Relaxed structures: Fm-3m NdSe(100) on Fm-3m TiN(100)

1 cell of NdSe(100) on 2 of TiN(100), with [01-1] along [001]; the film is strained by +0.5% and +0.5% in the plane and +0.1% along its normal. The learned potential PET-MAD placed the film on the substrate, for up to three pairs of terminations. DFT then relaxed up to 6 Å on each side of the interface, with the rest of the substrate held and the rest of the film rigid, and the same atoms of each slab alone.

The interface (12 N, 4 Nd, 4 Se and 12 Ti atoms), relaxed in r2SCAN+rVV10:
32
Lattice="2.9929 2.9929 0 -2.9929 2.9929 0 0 0 38.4" pbc="T T F"
N -2.991 2.993 7.668
N 0.001 2.993 7.668
Ti -1.496 4.487 7.851
Ti 1.497 4.487 7.851
N -1.497 4.488 9.832
N 1.496 4.488 9.832
Ti -0.002 2.991 9.852
Ti 2.991 2.991 9.852
Ti 1.494 1.496 11.932
Ti 1.494 4.489 11.932
N 0 2.992 11.961
N 0 5.984 11.961
N 1.495 1.496 14.019
N 1.495 4.489 14.042
Ti -0.002 2.992 14.088
Ti 2.991 2.992 14.088
Ti 1.494 1.496 16.134
Ti 1.495 4.487 16.15
N -0.002 2.992 16.204
N 2.992 2.991 16.204
N 1.495 1.495 18.235
Ti -0.002 2.992 18.188
Ti 2.991 2.991 18.188
N 1.495 4.488 18.491
Nd 1.496 4.486 21.054
Se -1.497 4.486 21.376
Se 1.497 4.484 24.194
Nd -1.496 4.484 24.302
Se -1.496 4.483 27.203
Nd 1.498 4.484 27.245
Nd 1.494 1.495 30.113
Se 1.494 4.488 30.429

The strained slab of Fm-3m NdSe(100) alone (4 Nd and 4 Se atoms), relaxed in r2SCAN+rVV10:
8
Lattice="2.9929 2.9929 0 -2.9929 2.9929 0 0 0 23.04" pbc="T T F"
Se -1.491 4.48 6.929
Nd 1.502 4.48 7.333
Nd -1.492 4.478 10.015
Se 1.501 4.478 10.146
Se -1.495 4.476 13.013
Nd 1.499 4.476 13.055
Nd -1.498 4.481 15.922
Se 1.496 4.481 16.239
